Relaxed structures: P4/mmm NbRu(110) on P63/mmc MoSe2(0001)

4 cells of NbRu(110) on 6 of MoSe2(0001), with [001] along [11-20]; the film is strained by +0.1% and −2.6% in the plane and +2.5% along its normal. The learned potential PET-MAD placed the film on the substrate, for up to three pairs of terminations. DFT then relaxed up to 6 Å on each side of the interface, with the rest of the substrate held and the rest of the film rigid, and the same atoms of each slab alone.

The interface (24 Mo, 24 Nb, 24 Ru and 48 Se atoms), relaxed in r2SCAN+rVV10:
120
Lattice="3.31 0 0 0 17.1991 0 0 0 50.4" pbc="T T F"
Se 1.66 0.955 6.935
Se 0.005 3.822 6.935
Se 1.66 6.688 6.935
Se 0.005 9.555 6.935
Se 1.66 12.421 6.935
Se 0.005 15.288 6.935
Mo 0.003 1.91 8.589
Mo 1.658 4.777 8.589
Mo 0.003 7.643 8.589
Mo 1.658 10.51 8.589
Mo 0.003 13.376 8.589
Mo 1.658 16.243 8.589
Se 1.657 0.954 10.238
Se 0.002 3.82 10.238
Se 1.657 6.687 10.238
Se 0.002 9.553 10.238
Se 1.657 12.42 10.238
Se 0.002 15.286 10.238
Se 0 1.911 13.523
Se 1.655 4.777 13.523
Se 0 7.644 13.523
Se 1.655 10.511 13.523
Se 0 13.377 13.523
Se 1.655 16.244 13.523
Mo 1.655 0.956 15.182
Mo 0 3.822 15.182
Mo 1.655 6.689 15.182
Mo 0 9.555 15.182
Mo 1.655 12.422 15.182
Mo 0 15.288 15.182
Se 0 1.911 16.842
Se 1.655 4.777 16.842
Se 0 7.644 16.842
Se 1.655 10.511 16.842
Se 0 13.377 16.842
Se 1.655 16.244 16.842
Se 1.655 0.956 20.086
Se 0 3.822 20.086
Se 1.655 6.689 20.086
Se 0 9.555 20.086
Se 1.655 12.422 20.086
Se 0 15.288 20.086
Mo 0 1.911 21.745
Mo 1.655 4.777 21.745
Mo 0 7.644 21.745
Mo 1.655 10.511 21.745
Mo 0 13.377 21.745
Mo 1.655 16.244 21.745
Se 1.655 0.956 23.405
Se 0 3.822 23.405
Se 1.655 6.689 23.405
Se 0 9.555 23.405
Se 1.655 12.422 23.405
Se 0 15.288 23.405
Se 3.309 13.344 26.454
Se 1.654 10.416 26.58
Se 1.654 16.305 26.553
Se 3.309 1.95 26.72
Se 1.655 4.766 26.8
Se 0 7.488 26.842
Mo 1.654 12.439 28.136
Mo 3.309 15.221 28.132
Mo 1.655 0.924 28.324
Mo 3.309 9.533 28.274
Mo 0 3.825 28.412
Mo 1.655 6.57 28.51
Se 1.654 10.582 29.836
Se 3.309 13.358 29.845
Se 1.654 16.108 29.828
Se 3.31 1.791 30.14
Se 1.655 4.606 30.31
Se 3.309 7.784 30.28
Nb 1.655 6.716 31.984
Nb 1.654 2.522 32.174
Nb 1.654 15.447 32.341
Nb 1.654 11.108 32.368
Ru 3.309 13.279 32.528
Ru 3.308 9.06 32.604
Ru 3.308 0.279 32.663
Ru 3.308 4.612 32.717
Nb 1.654 8.864 34.546
Nb 1.654 0.402 34.615
Nb 1.654 4.661 34.582
Ru 3.309 6.818 34.598
Ru 3.308 11.071 34.638
Nb 1.654 13.256 34.587
Ru 3.309 2.488 34.668
Ru 3.308 15.425 34.666
Ru 3.307 0.348 36.84
Nb 1.653 2.521 36.84
Ru 3.307 4.664 36.818
Nb 1.653 6.796 36.83
Ru 3.307 8.949 36.798
Nb 1.653 11.094 36.814
Ru 3.307 13.229 36.816
Nb 1.653 15.373 36.826
Nb 1.653 0.343 39.007
Ru 3.309 2.494 39.017
Nb 1.653 4.643 39.007
Ru 3.309 6.794 39.017
Nb 1.653 8.943 39.007
Ru 3.309 11.094 39.017
Nb 1.653 13.243 39.007
Ru 3.309 15.393 39.017
Ru 3.303 0.341 41.23
Ru 3.303 4.641 41.23
Ru 3.303 8.94 41.23
Ru 3.303 13.24 41.23
Nb 1.655 2.491 41.253
Nb 1.655 6.791 41.253
Nb 1.655 11.091 41.253
Nb 1.655 15.391 41.253
Ru 0.015 2.49 43.284
Ru 0.015 6.79 43.284
Ru 0.015 11.089 43.284
Ru 0.015 15.389 43.284
Nb 1.658 0.344 43.483
Nb 1.658 4.644 43.483
Nb 1.658 8.944 43.483
Nb 1.658 13.244 43.483

The strained slab of P4/mmm NbRu(110) alone (24 Nb and 24 Ru atoms), relaxed in r2SCAN+rVV10:
48
Lattice="3.31 0 0 0 17.1991 0 0 0 25.6" pbc="T T F"
Nb 1.639 2.468 7.164
Nb 1.638 6.767 7.164
Nb 1.638 11.068 7.164
Nb 1.639 15.368 7.164
Ru 0.03 0.319 7.492
Ru 0.03 4.618 7.492
Ru 0.031 8.918 7.491
Ru 0.031 13.218 7.491
Nb 1.655 0.319 9.47
Ru 3.299 2.468 9.511
Nb 1.656 4.618 9.471
Ru 3.3 6.768 9.511
Nb 1.656 8.918 9.47
Ru 3.3 11.068 9.511
Nb 1.655 13.218 9.47
Ru 3.299 15.368 9.511
Ru 3.308 0.319 11.701
Nb 1.652 2.469 11.72
Ru 3.308 4.619 11.701
Nb 1.652 6.769 11.72
Ru 3.308 8.919 11.701
Nb 1.652 11.068 11.72
Ru 3.308 13.218 11.701
Nb 1.652 15.368 11.72
Nb 1.651 0.319 13.895
Ru 3.307 2.469 13.905
Nb 1.651 4.618 13.895
Ru 3.307 6.769 13.905
Nb 1.651 8.918 13.895
Ru 3.307 11.069 13.905
Nb 1.651 13.218 13.895
Ru 3.307 15.369 13.905
Ru 3.301 0.316 16.118
Nb 1.653 2.467 16.141
Ru 3.301 4.616 16.118
Nb 1.653 6.766 16.141
Ru 3.301 8.915 16.118
Nb 1.653 11.066 16.141
Ru 3.301 13.215 16.118
Nb 1.653 15.366 16.141
Ru 0.013 2.465 18.172
Ru 0.013 6.765 18.172
Ru 0.013 11.065 18.172
Ru 0.013 15.364 18.172
Nb 1.657 0.32 18.371
Nb 1.657 4.619 18.371
Nb 1.657 8.919 18.371
Nb 1.657 13.219 18.371
